Relaxed structures from a DFT study of interstitial O near the interface of amorphous Al2O3 on amorphous InGa3Zn2O8

They can include metastable forms and reference structures, such as a clean host or a free molecule. Learned potentials proposed many of the starting structures, and made any amorphous part.

A periodic cell (Al52Ga30In10O159Zn20), relaxed in r2SCAN:
271
Lattice="11 0 0 0 11 0 0 0 25.3497" pbc="T T T"
Ga 8.357 3.896 0.249
Zn 7.079 0.176 0.323
O 7.826 9.298 0.342
O 0.279 9.908 0.292
In 2.509 3.862 0.39
Zn 3.632 0.643 0.623
O 5.601 7.076 0.733
Ga 5.516 5.183 1.031
Ga 3.376 7.288 1.023
Ga 9.585 9.113 0.984
O 8.892 5.5 1.106
O 5.802 3.21 1.247
O 3.648 5.42 1.161
In 10.951 6.183 1.227
O 1.491 7.725 1.194
O 3.04 2.27 1.637
O 9.005 2.855 1.633
Zn 10.938 2.87 1.725
O 3.321 10.079 1.69
O 0.382 0.996 1.779
Zn 1.462 9.717 1.9
O 6.243 0.323 2.094
O 9.052 10.489 2.21
O 0.767 4.486 2.322
O 9.879 7.758 2.344
Ga 6.061 2.048 2.619
O 5.986 5.483 2.85
Zn 8.311 6.374 2.794
O 3.927 7.788 2.773
O 7.247 7.971 3.057
Ga 10.323 0.361 3.186
Zn 8.697 3.624 3.327
Ga 2.842 2 3.42
Ga 5.619 7.271 3.353
Ga 3.878 9.85 3.423
In 7.323 10.008 3.38
O 0.43 9.812 3.612
O 7.293 2.375 3.946
O 4.668 2.503 3.864
O 0.983 6.72 3.903
Zn 4.776 4.535 3.957
Ga 10.735 8.066 3.966
O 2.876 0.328 4.085
Ga 1.28 4.814 4.071
O 10.016 1.832 4.311
O 8.705 5.207 4.324
O 5.459 9.759 4.349
Zn 2.815 7.141 4.372
O 1.78 2.952 4.535
O 3.12 5.21 4.707
O 8.632 10.643 4.947
O 3.008 8.924 5.039
Zn 1.649 10.34 5.141
Ga 8.31 1.472 5.247
O 5.183 7.22 5.178
Ga 5.479 2.403 5.583
O 10.037 7.976 5.635
O 5.9 4.216 5.652
O 0.523 4.68 5.813
Zn 10.69 2.905 5.879
Ga 4.688 8.873 5.97
O 6.657 1.132 6.166
In 7.799 4.965 6.241
Zn 4.793 5.859 6.421
O 8.757 2.84 6.517
In 2.441 3.855 6.525
Zn 10.752 6.309 6.595
O 4.023 2.411 6.735
In 9.088 9.523 6.69
O 0.569 10.288 6.681
O 4.562 10.452 6.995
O 7.052 9.121 7.192
O 0.954 2.456 7.44
O 9.2 5.71 7.497
O 1.348 7.045 7.454
Ga 6.339 10.796 7.464
O 6.309 5.996 7.651
Zn 1.495 0.582 7.759
O 3.634 5.083 7.753
O 4.221 8.042 7.789
Ga 0.854 8.735 7.758
O 8.774 0.209 8.096
Ga 4.425 1.913 8.455
In 8.028 2.219 8.502
O 10.113 8.835 8.463
O 6.111 1.188 8.734
Zn 2.882 6.705 8.709
Ga 3.857 9.777 8.66
In 6.175 7.805 8.787
O 3.134 0.721 8.885
Ga 5.441 4.82 8.949
O 2.025 9.508 8.902
O 7.126 4.002 9.095
Ga 0.369 2.737 9.212
Zn 8.778 5.135 9.277
O 9.653 3.221 9.543
O 5.512 9.725 9.596
O 0.236 0.862 9.683
O 4.487 3.292 9.664
O 1.607 3.957 9.826
Ga 9.57 10.933 9.791
Ga 9.517 7.904 9.927
O 4.861 6.295 9.965
O 7.794 7.304 9.973
Zn 1.899 0.03 10.356
O 10.089 6.233 10.371
Zn 6.292 0.256 10.584
O 8.208 1.018 10.575
O 2.133 6.921 10.636
Ga 3.073 3.345 10.829
O 9.797 9.478 10.987
In 0.757 5.398 11.21
O 3.008 9.807 11.307
O 2.433 1.74 11.493
In 9.164 2.606 11.684
Zn 7.836 6.32 11.743
Ga 4.42 6.378 11.764
Ga 2.199 8.304 11.898
O 3.526 4.676 12.044
O 5.304 1.045 12.058
O 0 3.547 12.075
O 8.204 4.47 12.131
O 6.071 6.922 12.401
Zn 3.669 0.173 12.518
O 10.286 1.054 12.813
Ga 1.061 1.544 12.779
Ga 9.854 9.126 12.85
O 3.497 7.493 12.983
O 8.504 7.852 12.962
O 0.631 8.35 12.992
O 0.669 5.667 13.311
Ga 6.186 1.875 13.404
O 1.967 0.053 13.488
Ga 6.742 8.256 13.534
O 8.031 2.116 13.62
O 5.995 3.689 13.662
Zn 4.116 4.139 13.768
Al 7.831 4.107 13.821
O 6.578 10.055 13.762
Al 0.164 4.078 13.855
O 1.381 2.793 14.031
Al 0.723 7.093 14.287
O 9.703 10.037 14.444
Ga 9.443 0.95 14.588
O 9.537 4.022 14.591
O 7.51 5.628 14.776
Al 3.769 7.538 14.822
O 4.217 5.728 15.003
O 5.527 1.374 15.113
O 5.784 7.635 15.089
O 3.415 9.335 15.102
Al 2.047 10.496 15.135
O 2.117 6.854 15.285
O 10.35 7.307 15.338
Al 6.491 10.854 15.305
O 3.33 3.45 15.511
Al 5.893 5.811 15.614
Al 8.784 6.519 15.725
Al 1.525 2.538 15.806
O 0.867 4.322 15.849
Al 2.565 5.163 15.841
O 8.071 0.389 15.928
O 10.569 1.921 15.883
O 2.344 0.982 16.031
Al 9.973 9.023 15.958
O 0.709 9.688 16.022
O 8.29 8.239 16.093
Al 4.83 2.711 16.168
Al 9.829 3.563 16.373
O 5.858 4.145 16.469
O 5.78 9.825 16.514
Al 6.624 8.239 16.748
Al 4.117 9.392 16.76
O 9.035 5.194 16.916
O 8.141 2.874 16.981
O 4.113 7.673 17.019
O 6.742 6.388 17.167
Al 7.368 4.438 17.363
Al 8.006 1.205 17.512
O 2.665 5.323 17.591
O 2.945 10.239 17.636
O 4.416 1.957 17.668
O 1.64 2.603 17.755
Al 1.201 9.67 17.753
Al 2.776 1.064 17.905
Al 2.921 7.001 18.122
O 10.265 9.163 18.085
O 10.419 3.513 18.174
O 1.483 8.009 18.225
Al 1.267 4.375 18.303
O 6.617 0.587 18.419
O 9.448 0.853 18.477
Al 0.006 1.836 18.502
O 0.216 5.793 18.508
O 6.914 8.541 18.479
O 0.98 0.254 18.571
Al 9.569 5.119 18.898
Al 7.332 6.853 18.936
Al 10.837 7.484 18.928
O 9.084 6.915 19.048
O 7.62 4.818 19.079
Al 5.237 1.529 19.228
Al 9.529 10.284 19.345
O 4.716 9.394 19.578
Al 6.461 9.955 19.553
O 3.48 0.978 19.669
O 3.513 6.822 19.762
O 6 6.422 20.045
O 6.142 2.897 20.081
O 1.929 4.294 20.057
O 0.534 1.936 20.227
O 8.08 10.18 20.267
Al 1.04 0.187 20.463
Al 6.251 4.698 20.484
Al 4.952 7.849 20.535
O 9.924 4.817 20.621
O 2.154 9.777 20.589
O 5.772 0.463 20.735
O 0.285 7.523 20.659
Al 3.817 10.495 20.658
Al 3.03 5.501 20.802
O 10.53 10.319 20.765
Al 1.344 3.076 21.225
O 4.455 4.548 21.317
O 6.4 8.677 21.259
Al 6.899 1.835 21.363
Al 0.153 5.882 21.519
Al 1.802 8.199 21.517
O 8.483 2.58 21.872
O 1.911 6.282 21.933
O 3.695 8.252 21.856
O 7.274 4.919 22.003
Al 7.629 9.691 21.976
Al 9.014 4.344 22.093
O 1.032 0.453 22.259
O 2.707 2.499 22.265
O 0.447 4.014 22.387
O 3.904 0.011 22.453
O 7.467 0.481 22.59
Al 4.21 3.363 22.602
Al 10.67 10.222 22.595
O 5.674 2.313 22.723
O 9.853 6.048 22.763
O 9.142 9.11 22.768
Al 2.485 0.862 23.04
O 0.885 8.86 23.036
Al 5.503 0.458 23.108
O 5.038 6.318 23.332
Al 8.692 1.666 23.447
Al 6.624 5.739 23.425
Al 4.21 7.802 23.441
Al 9.309 7.504 23.545
O 6.305 9.886 23.557
O 10.063 0.579 23.91
O 9.333 3.696 23.952
O 7.641 7.075 24.021
Al 0.096 3.98 24.078
O 5.444 8.929 24.258
O 4.148 3.496 24.367
O 2.939 7.961 24.635
O 2.141 0.567 24.702
O 5.217 0.946 24.848
O 7.565 1.997 24.825
Al 5.796 2.712 24.811
O 6.663 4.542 24.799
Al 1.104 8.402 24.783
O 0.97 5.194 24.983
O 10.321 7.719 24.991
O 0.609 2.631 25.105
Al 6.722 8.048 25.187
Al 0.436 0.768 25.256

A periodic cell (Al52Ga30In10O159Zn20, charge +1, net moment 1 μB), relaxed in r2SCAN:
271
Lattice="11 0 0 0 11 0 0 0 25.3497" pbc="T T T"
O 7.837 9.331 0.224
Ga 8.338 3.972 0.297
O 0.296 9.891 0.321
In 2.492 3.88 0.453
Zn 7.482 0.26 0.659
Zn 3.568 0.666 0.732
O 5.563 7.148 0.711
Ga 5.503 5.192 0.98
Ga 3.415 7.312 1.035
Ga 9.57 9.087 0.955
O 8.952 5.522 1.128
O 5.766 3.161 1.205
O 3.651 5.439 1.187
O 1.505 7.717 1.222
In 10.994 6.191 1.295
O 8.982 2.856 1.607
O 2.965 2.275 1.703
Zn 10.925 2.86 1.734
O 3.285 10.058 1.73
O 0.344 0.986 1.796
Zn 1.434 9.668 1.948
O 8.965 10.543 2.126
O 6.249 0.324 2.179
O 0.784 4.455 2.34
O 9.856 7.791 2.349
Ga 6.023 2.068 2.624
O 5.994 5.486 2.804
Zn 8.297 6.396 2.791
O 3.92 7.789 2.8
O 7.232 7.987 3.07
Ga 10.256 0.356 3.185
Zn 8.707 3.63 3.328
Ga 5.61 7.263 3.357
Ga 2.812 1.998 3.487
Ga 3.846 9.835 3.459
In 7.275 10 3.473
O 0.362 9.822 3.623
O 7.271 2.424 3.933
O 4.639 2.522 3.874
Zn 4.763 4.556 3.921
O 0.936 6.706 3.872
Ga 10.698 8.061 3.987
O 2.854 0.319 4.125
Ga 1.261 4.799 4.098
O 9.986 1.88 4.264
O 8.713 5.227 4.307
Zn 2.78 7.121 4.354
O 5.414 9.746 4.404
O 1.738 2.933 4.6
O 3.098 5.198 4.688
O 8.681 10.678 4.905
O 2.946 8.9 5.05
Zn 1.602 10.338 5.148
Ga 8.296 1.511 5.22
O 5.159 7.207 5.18
Ga 5.476 2.432 5.577
O 5.901 4.241 5.625
O 10.013 7.984 5.654
O 0.512 4.692 5.839
Zn 10.697 2.896 5.877
Ga 4.617 8.843 5.991
O 6.643 1.12 6.109
In 7.803 4.986 6.224
Zn 4.796 5.835 6.416
O 8.745 2.857 6.498
In 2.427 3.851 6.557
Zn 10.744 6.32 6.617
O 4.035 2.426 6.743
In 9.122 9.575 6.698
O 0.535 10.29 6.694
O 4.526 10.445 6.999
O 7.085 9.157 7.198
O 0.946 2.441 7.447
Ga 6.303 10.801 7.407
O 9.187 5.724 7.499
O 1.343 7.053 7.463
O 6.312 6.001 7.648
Zn 1.498 0.569 7.782
O 3.633 5.085 7.753
O 4.213 8.047 7.797
Ga 0.85 8.739 7.776
O 8.846 0.252 8.075
Ga 4.439 1.92 8.458
In 8.034 2.217 8.482
O 10.113 8.855 8.484
O 6.124 1.175 8.7
Zn 2.893 6.707 8.699
Ga 3.855 9.789 8.685
In 6.185 7.818 8.773
O 3.145 0.743 8.911
O 2.017 9.552 8.892
Ga 5.455 4.829 8.951
O 7.13 3.996 9.098
Ga 0.367 2.738 9.218
Zn 8.777 5.13 9.269
O 9.646 3.219 9.525
O 5.502 9.712 9.612
O 0.247 0.875 9.718
O 4.509 3.298 9.666
O 1.623 3.965 9.794
Ga 9.591 10.925 9.779
Ga 9.509 7.908 9.932
O 4.864 6.303 9.957
O 7.787 7.313 9.978
Zn 1.906 0.059 10.381
O 10.077 6.233 10.37
Zn 6.3 0.239 10.566
O 8.207 0.994 10.559
O 2.123 6.954 10.606
Ga 3.084 3.359 10.811
O 9.804 9.479 10.994
In 0.778 5.421 11.155
O 3.013 9.82 11.307
O 2.449 1.776 11.521
In 9.136 2.586 11.649
Zn 7.853 6.309 11.733
Ga 4.442 6.378 11.755
Ga 2.208 8.312 11.887
O 5.316 1.038 12.043
O 10.997 3.533 11.978
O 3.515 4.694 12.028
O 8.23 4.463 12.139
O 6.09 6.903 12.402
Zn 3.675 0.187 12.516
O 10.289 1.092 12.82
Ga 1.067 1.583 12.788
Ga 9.864 9.113 12.845
O 3.503 7.485 12.964
O 8.52 7.835 12.964
O 0.649 8.347 12.992
O 0.641 5.657 13.276
Ga 6.184 1.879 13.387
O 1.959 0.086 13.477
Ga 6.756 8.25 13.517
O 8.029 2.128 13.619
O 5.989 3.693 13.646
Al 0.076 4.068 13.697
Zn 4.107 4.141 13.744
Al 7.829 4.094 13.821
O 6.593 10.045 13.757
O 1.299 2.855 14.063
Al 0.725 7.073 14.266
O 9.726 10.034 14.432
Ga 9.455 0.952 14.577
O 9.556 4.046 14.593
O 7.516 5.612 14.78
Al 3.762 7.515 14.798
O 4.222 5.715 14.992
O 5.529 1.369 15.097
O 5.785 7.623 15.066
O 3.383 9.325 15.058
Al 2.016 10.495 15.11
O 2.115 6.813 15.262
O 10.361 7.299 15.325
Al 6.505 10.859 15.291
O 3.318 3.436 15.478
Al 5.894 5.79 15.597
Al 8.802 6.506 15.702
Al 1.481 2.521 15.831
O 8.092 0.385 15.906
O 10.56 1.913 15.892
Al 2.58 5.138 15.851
Al 9.976 9.011 15.94
O 2.325 0.966 16.025
O 0.712 9.673 16.031
Al 4.822 2.706 16.14
O 0.883 4.297 16.08
O 8.289 8.221 16.074
Al 9.878 3.584 16.38
O 5.862 4.126 16.453
O 5.772 9.827 16.495
Al 6.603 8.217 16.695
Al 4.098 9.4 16.689
O 9.036 5.202 16.925
O 8.168 2.89 16.951
O 4.119 7.688 16.985
O 6.712 6.375 17.167
Al 7.369 4.428 17.353
Al 8.064 1.23 17.469
O 4.399 1.977 17.65
O 2.732 5.322 17.593
O 2.983 10.233 17.652
O 1.627 2.556 17.782
Al 1.218 9.664 17.758
Al 2.761 1.059 17.91
Al 2.954 6.999 18.105
O 10.275 9.148 18.104
O 10.403 3.505 18.212
Al 1.26 4.378 18.194
O 1.524 8.014 18.245
O 6.628 0.637 18.312
O 0.234 5.816 18.45
O 6.904 8.545 18.422
O 9.438 0.825 18.507
O 0.976 0.224 18.593
Al 0.006 1.832 18.56
Al 9.603 5.136 18.867
Al 7.344 6.85 18.89
Al 10.859 7.487 18.921
O 9.085 6.924 19.017
O 7.566 4.812 19.082
Al 5.222 1.595 19.197
Al 6.437 10.076 19.285
Al 9.519 10.252 19.361
O 3.46 0.987 19.654
O 3.592 6.775 19.731
O 4.833 9.308 19.702
O 1.928 4.296 20.017
O 6.097 2.831 20.223
O 6.13 6.5 20.173
O 7.985 10 20.227
O 0.585 1.912 20.254
Al 1.064 0.171 20.482
O 5.686 0.39 20.542
Al 6.305 4.638 20.548
O 9.984 4.972 20.592
Al 4.899 7.771 20.589
O 2.214 9.779 20.614
O 0.304 7.568 20.659
Al 3.89 10.534 20.65
Al 3.032 5.474 20.764
O 10.501 10.344 20.794
Al 1.369 3.095 21.214
O 9.031 2.83 21.289
O 4.472 4.592 21.343
Al 0.201 5.939 21.521
Al 1.828 8.216 21.541
Al 6.521 1.578 21.595
O 6.395 8.343 21.725
O 1.942 6.296 21.9
O 3.709 8.175 21.902
Al 7.684 9.61 21.925
O 8.284 1.793 22.016
Al 9.096 4.473 22.048
O 7.328 4.891 22.057
O 1.064 0.429 22.287
O 2.738 2.508 22.26
O 0.485 4.056 22.387
O 3.94 10.951 22.488
Al 10.703 10.223 22.62
Al 4.205 3.431 22.678
O 6.857 10.957 22.743
O 9.884 6.051 22.803
O 9.159 9.097 22.766
O 5.686 2.474 22.881
Al 2.53 0.876 23.049
O 0.89 8.848 23.053
O 5.035 6.252 23.44
Al 6.647 5.729 23.464
Al 4.23 7.76 23.509
Al 9.306 7.5 23.591
Al 5.316 10.712 23.591
Al 8.868 1.781 23.716
O 9.321 3.598 23.916
O 10.096 0.539 23.989
O 7.639 7.086 24.05
Al 0.119 3.973 24.073
O 5.42 9.015 24.089
O 4.085 3.472 24.45
O 2.92 7.952 24.65
O 2.165 0.567 24.713
Al 5.735 2.543 24.78
Al 1.113 8.393 24.807
O 5.145 0.808 24.948
O 7.557 1.876 24.882
O 6.713 4.572 24.857
O 0.944 5.186 25.014
O 10.331 7.719 25.011
O 0.582 2.613 25.106
Al 6.631 8.149 25.091
Al 0.481 0.743 25.3

A periodic cell (Al52Ga30In10O159Zn20, charge +1, net moment 1 μB), relaxed in r2SCAN:
271
Lattice="11 0 0 0 11 0 0 0 25.3497" pbc="T T T"
O 7.898 9.38 0.214
Ga 8.411 4.012 0.296
O 0.327 9.895 0.314
In 2.567 3.899 0.445
Zn 3.621 0.678 0.694
O 5.61 7.224 0.686
Zn 7.603 0.34 0.777
Ga 5.568 5.249 0.981
Ga 3.472 7.353 1.025
Ga 9.614 9.098 0.951
O 5.79 3.195 1.219
O 3.717 5.478 1.153
O 8.973 5.538 1.238
O 1.555 7.725 1.207
In 0.028 6.198 1.299
O 8.988 2.87 1.634
O 3.006 2.285 1.681
Zn 10.936 2.867 1.712
O 3.326 10.088 1.722
O 0.37 0.988 1.784
Zn 1.471 9.704 1.935
O 8.995 10.567 2.145
O 6.273 0.354 2.2
O 0.811 4.453 2.34
O 9.9 7.83 2.351
Ga 6.048 2.104 2.633
O 6.02 5.531 2.809
Zn 8.341 6.449 2.847
O 3.956 7.816 2.798
O 7.263 8.024 3.1
Ga 10.299 0.381 3.19
Zn 8.706 3.699 3.316
Ga 5.64 7.299 3.379
Ga 2.836 2.016 3.468
Ga 3.869 9.858 3.456
In 7.292 10.029 3.503
O 0.401 9.845 3.621
O 4.656 2.548 3.872
O 7.293 2.461 3.945
Zn 4.787 4.583 3.912
O 0.954 6.714 3.859
Ga 10.738 8.089 3.989
O 2.879 0.34 4.119
Ga 1.282 4.805 4.094
O 10.019 1.88 4.286
Zn 2.797 7.136 4.331
O 8.728 5.257 4.354
O 5.426 9.76 4.416
O 1.77 2.945 4.594
O 3.119 5.218 4.681
O 8.691 10.695 4.927
O 2.956 8.913 5.04
Ga 8.319 1.536 5.218
O 5.174 7.224 5.191
Zn 1.628 10.366 5.152
Ga 5.488 2.453 5.576
O 5.907 4.261 5.627
O 10.043 8.002 5.652
O 0.531 4.699 5.836
Zn 10.708 2.909 5.882
Ga 4.613 8.852 5.996
O 6.656 1.139 6.103
In 7.806 4.998 6.251
Zn 4.796 5.845 6.413
O 8.757 2.872 6.507
In 2.44 3.851 6.552
Zn 10.751 6.323 6.608
O 4.049 2.429 6.745
In 9.131 9.58 6.701
O 0.555 10.298 6.692
O 4.528 10.453 7.004
O 7.092 9.168 7.204
O 0.954 2.446 7.449
Ga 6.309 10.812 7.383
O 9.199 5.748 7.515
O 1.351 7.055 7.462
O 6.312 6.014 7.651
Zn 1.507 0.576 7.784
O 3.642 5.085 7.753
O 4.213 8.053 7.796
Ga 0.861 8.743 7.768
O 8.863 0.257 8.075
Ga 4.447 1.917 8.459
In 8.035 2.213 8.475
O 10.123 8.856 8.481
O 6.129 1.165 8.697
Zn 2.897 6.71 8.698
Ga 3.858 9.792 8.691
In 6.185 7.826 8.775
O 3.148 0.746 8.918
Ga 5.45 4.831 8.942
O 2.021 9.553 8.895
O 7.128 3.997 9.075
Ga 0.365 2.737 9.218
Zn 8.782 5.122 9.271
O 9.642 3.216 9.522
O 5.491 9.7 9.633
O 0.248 0.877 9.724
O 4.514 3.296 9.667
O 1.623 3.962 9.793
Ga 9.594 10.923 9.78
Ga 9.511 7.902 9.919
O 4.856 6.303 9.951
O 7.786 7.32 9.979
Zn 1.903 0.054 10.382
O 10.071 6.23 10.383
Zn 6.3 0.227 10.564
O 8.203 0.986 10.557
O 2.119 6.953 10.604
Ga 3.083 3.351 10.806
O 9.803 9.472 10.988
In 0.779 5.417 11.151
O 3.005 9.814 11.314
O 2.444 1.776 11.527
In 9.122 2.581 11.643
Zn 7.85 6.306 11.725
Ga 4.432 6.372 11.747
Ga 2.199 8.307 11.889
O 5.306 1.036 12.03
O 10.985 3.526 11.965
O 3.502 4.691 12.022
O 8.213 4.457 12.135
O 6.08 6.889 12.398
Zn 3.666 0.186 12.515
O 10.274 1.089 12.816
Ga 1.053 1.58 12.785
Ga 9.851 9.102 12.835
O 3.491 7.471 12.962
O 8.508 7.825 12.963
O 0.639 8.339 12.995
O 0.626 5.646 13.271
Ga 6.169 1.879 13.373
O 1.942 0.08 13.47
Ga 6.741 8.235 13.512
O 8.013 2.126 13.611
O 5.969 3.688 13.648
Al 0.047 4.061 13.68
Zn 4.086 4.142 13.739
O 6.568 10.03 13.745
Al 7.811 4.09 13.818
O 1.267 2.853 14.066
Al 0.709 7.059 14.264
O 9.704 10.026 14.419
Ga 9.434 0.946 14.567
O 9.538 4.048 14.591
O 7.493 5.601 14.783
Al 3.743 7.495 14.791
O 4.205 5.702 15
O 5.506 1.358 15.074
O 5.766 7.613 15.065
O 3.354 9.303 15.052
Al 1.984 10.472 15.096
O 2.096 6.791 15.262
O 10.343 7.28 15.32
Al 6.478 10.848 15.274
O 3.291 3.424 15.467
Al 5.875 5.78 15.604
Al 8.786 6.485 15.703
Al 1.44 2.503 15.83
O 8.064 0.375 15.89
O 10.531 1.906 15.882
Al 2.556 5.118 15.859
Al 9.953 8.995 15.918
O 2.272 0.942 16.018
O 0.682 9.654 16.022
Al 4.801 2.697 16.114
O 0.859 4.28 16.109
O 8.274 8.206 16.066
Al 9.858 3.58 16.385
O 5.838 4.115 16.462
O 5.748 9.821 16.485
Al 6.588 8.213 16.689
Al 4.077 9.38 16.677
O 8.144 2.88 16.947
O 9.021 5.192 16.932
O 4.11 7.672 16.992
O 6.7 6.372 17.17
Al 7.351 4.419 17.358
Al 8.05 1.217 17.453
O 4.346 1.921 17.589
O 2.707 5.301 17.603
O 2.953 10.198 17.643
O 1.6 2.526 17.791
Al 1.189 9.63 17.75
Al 2.721 1.02 17.885
Al 2.939 6.979 18.104
O 10.265 9.119 18.109
O 10.369 3.47 18.216
Al 1.24 4.345 18.21
O 1.492 7.969 18.205
O 6.607 0.639 18.309
O 6.911 8.555 18.409
O 9.431 0.79 18.473
O 0.205 5.758 18.542
O 0.963 0.198 18.598
Al 10.984 1.81 18.57
Al 9.557 5.077 18.935
Al 7.337 6.859 18.889
Al 10.838 7.457 18.914
Al 5.155 1.581 19.131
O 7.561 4.807 19.085
O 9.076 6.887 19.067
Al 6.457 10.084 19.29
Al 9.537 10.239 19.357
O 3.46 0.947 19.634
O 3.558 6.78 19.74
O 4.863 9.322 19.724
O 1.926 4.258 20.036
O 5.902 2.953 20.055
O 6.106 6.525 20.151
O 8.003 9.967 20.217
O 0.547 1.894 20.274
Al 1.075 0.154 20.481
Al 6.264 4.722 20.519
O 5.731 0.441 20.57
O 0.305 7.553 20.632
Al 4.881 7.766 20.591
O 2.228 9.76 20.61
O 9.915 4.772 20.653
Al 3.899 10.524 20.668
Al 3.013 5.462 20.773
O 10.513 10.333 20.799
O 8.298 1.896 21.043
Al 1.355 3.067 21.244
Al 6.543 1.825 21.334
O 4.468 4.641 21.387
Al 0.168 5.9 21.457
Al 1.828 8.175 21.53
O 6.387 8.542 21.764
O 1.908 6.27 21.888
O 3.703 8.174 21.898
Al 7.782 9.648 21.929
O 7.331 4.869 22.03
O 2.77 2.487 22.248
Al 9.115 4.428 22.226
O 1.116 0.403 22.285
O 8.792 2.524 22.291
O 0.464 4.011 22.42
O 4.024 10.964 22.488
Al 4.242 3.408 22.649
Al 10.76 10.186 22.62
O 9.898 6.135 22.688
O 5.776 2.476 22.797
O 9.22 9.081 22.752
O 7.226 0.111 22.871
Al 2.579 0.859 23.051
O 0.933 8.822 23.052
O 5.127 6.368 23.411
Al 6.698 5.74 23.454
Al 4.297 7.858 23.498
Al 5.478 10.846 23.528
Al 8.556 1.265 23.564
Al 9.365 7.502 23.58
O 10.067 0.419 23.942
O 7.7 7.093 24.049
O 5.56 9.113 23.989
Al 0.142 3.993 24.123
O 9.375 4.03 24.064
O 4.153 3.478 24.412
O 2.184 0.572 24.709
O 3.005 8.046 24.658
Al 5.808 2.615 24.789
Al 1.164 8.397 24.809
O 5.198 0.876 24.906
O 7.615 1.905 24.9
O 6.72 4.587 24.86
O 1.042 5.186 25.034
O 10.38 7.705 25.013
O 0.565 2.594 25.101
Al 6.706 8.192 25.06
Al 0.481 0.75 25.273
